Relaxed crystal structures

Li2TiSiO5 (P4/nmm), relaxed in r2SCAN:
{"group": "P4/nmm", "origin": 2, "cell": {"a": 6.427, "c": 4.394}, "sites": [["Li", "4e", 0, 0, 0.5], ["Ti", "2c", 0.25, 0.25, 0.0966], ["Si", "2a", 0.75, 0.25, 0], ["O", "8i", 0.25, 0.5449, 0.2176], ["O", "2c", 0.25, 0.25, 0.7081]]}

Cs2Ti2Si2O9 (P-3m1), relaxed in r2SCAN:
{"group": "P-3m1", "cell": {"a": 5.712, "c": 11.52}, "sites": [["Cs", "2d", "2/3", "1/3", 0.3648], ["Ti", "2d", "1/3", "2/3", 0.2321], ["Si", "2c", 0, 0, 0.1396], ["O", "1a", 0, 0, 0], ["O", "6i", 0.1539, 0.3078, 0.1873], ["O", "2d", "1/3", "2/3", 0.3797]]}

K2TiSiO5 (Cmc21), relaxed in r2SCAN:
{"group": "Cmc2_1", "cell": {"a": 5.631, "b": 16.275, "c": 6.969}, "sites": [["K", "4a", 0, 0.0539, 0], ["K", "4a", 0, 0.4067, 0.1641], ["Ti", "4a", 0, 0.172, 0.4426], ["Si", "4a", 0, 0.3605, 0.6585], ["O", "4a", 0, 0.1068, 0.6362], ["O", "4a", 0, 0.2803, 0.5151], ["O", "4a", 0, 0.4424, 0.5355], ["O", "8b", 0.2349, 0.3543, 0.7982]]}

K2TiSiO5 (C2/m), relaxed in r2SCAN:
{"group": "C2/m", "cell": {"a": 16.323, "b": 5.664, "c": 7.092, "beta": 93.18}, "sites": [["K", "4i", 0.1814, 0.5, 0.9178], ["K", "4i", 0.1732, 0, 0.5702], ["Ti", "4i", 0.0943, 0.5, 0.3729], ["Si", "4i", 0.0942, 0, 0.0875], ["O", "2a", 0, 0, 0], ["O", "2d", 0, 0.5, 0.5], ["O", "4i", 0.1614, 0, 0.9342], ["O", "4i", 0.1742, 0.5, 0.5406], ["O", "8j", 0.1053, 0.2325, 0.2265]]}

Rb2TiSiO5 (C2/m), relaxed in r2SCAN:
{"group": "C2/m", "cell": {"a": 16.45, "b": 5.758, "c": 7.399, "beta": 91.24}, "sites": [["Rb", "4i", 0.1793, 0.5, 0.9022], ["Rb", "4i", 0.1625, 0, 0.5753], ["Ti", "4i", 0.091, 0.5, 0.3616], ["Si", "4i", 0.0907, 0, 0.0921], ["O", "2a", 0, 0, 0], ["O", "2d", 0, 0.5, 0.5], ["O", "4i", 0.1608, 0, 0.9483], ["O", "4i", 0.172, 0.5, 0.5114], ["O", "8j", 0.0971, 0.2308, 0.2241]]}

K2TiSiO5 (P1), relaxed in r2SCAN:
{"group": "P1", "cell": {"a": 8.369, "b": 5.624, "c": 7.053, "alpha": 90.25, "beta": 92.05, "gamma": 69.91}, "sites": [["K", "1a", 0.388, 0.281, 0.975], ["K", "1a", 0.2577, 0.8428, 0.659], ["K", "1a", 0.6728, 0.6536, 0.1774], ["K", "1a", 0.5903, 0.1937, 0.4833], ["Ti", "1a", 0.1365, 0.4051, 0.4165], ["Ti", "1a", 0.7661, 0.6183, 0.6818], ["Si", "1a", 0.1926, 0.8695, 0.141], ["Si", "1a", 0.8202, 0.0843, 0.9611], ["O", "1a", 0.0233, 0.9225, -0.0016], ["O", "1a", 0.9181, 0.5652, 0.4898], ["O", "1a", 0.357, 0.8169, 1.0204], ["O", "1a", 0.2703, 0.3281, 0.6141], ["O", "1a", 0.1598, 0.1109, 0.2843], ["O", "1a", 0.2082, 0.6206, 0.2725], ["O", "1a", 0.7074, 0.1458, 0.1428], ["O", "1a", 0.579, 0.6735, 0.5554], ["O", "1a", 0.8084, 0.3439, 0.8447], ["O", "1a", 0.7488, 0.9154, 0.8103]]}

Cs2TiSiO5 (C2/m), relaxed in r2SCAN:
{"group": "C2/m", "cell": {"a": 16.15, "b": 5.734, "c": 7.956, "beta": 81.84}, "sites": [["Cs", "4i", 0.2069, 0.5, 0.8346], ["Cs", "4i", 0.1186, 0, 0.5964], ["Ti", "4i", 0.0914, 0.5, 0.3312], ["Si", "4i", 0.0875, 0, 0.0799], ["O", "2a", 0, 0, 0], ["O", "2d", 0, 0.5, 0.5], ["O", "4i", 0.1656, 0, 0.9355], ["O", "4i", 0.1778, 0.5, 0.4327], ["O", "8j", 0.0864, 0.2279, 0.206]]}

Rb2TiSiO5 (Cm), relaxed in r2SCAN:
{"group": "Cm", "cell": {"a": 16.097, "b": 5.749, "c": 7.313, "beta": 91.18}, "sites": [["Rb", "2a", 0, 0, 0], ["Rb", "2a", 0.1134, 0, 0.518], ["Rb", "2a", 0.4315, 0, 0.6906], ["Rb", "2a", 0.6471, 0, 0.209], ["Ti", "2a", 0.6947, 0, 0.7171], ["Ti", "2a", 0.8749, 0, 0.4395], ["Si", "2a", 0.2214, 0, 0.9857], ["Si", "2a", 0.4008, 0, 0.1738], ["O", "2a", 0.1648, 0, 0.1602], ["O", "2a", 0.3219, 0, 0.0266], ["O", "2a", 0.4845, 0, 0.0642], ["O", "2a", 0.6015, 0, 0.6017], ["O", "2a", 0.7691, 0, 0.5289], ["O", "2a", 0.944, 0, 0.6211], ["O", "4b", 0.2025, 0.2289, 0.8549], ["O", "4b", 0.3922, 0.2321, 0.3041]]}

Cs2TiSiO5 (C2), relaxed in r2SCAN:
{"group": "C2", "cell": {"a": 16.21, "b": 5.633, "c": 8.038, "beta": 98.35}, "sites": [["Cs", "4c", 0.1149, 0, 0.3969], ["Cs", "4c", 0.2117, 0.4824, 0.1693], ["Ti", "4c", 0.0876, 0.4987, 0.6743], ["Si", "4c", 0.0838, 0.9959, 0.92], ["O", "2a", 0, 0.0702, 0], ["O", "2b", 0, 0.4667, 0.5], ["O", "4c", 0.0628, 0.7568, 0.8033], ["O", "4c", 0.0987, 0.2096, 0.7874], ["O", "4c", 0.1618, 0.9657, 0.0612], ["O", "4c", 0.1752, 0.5497, 0.5844]]}
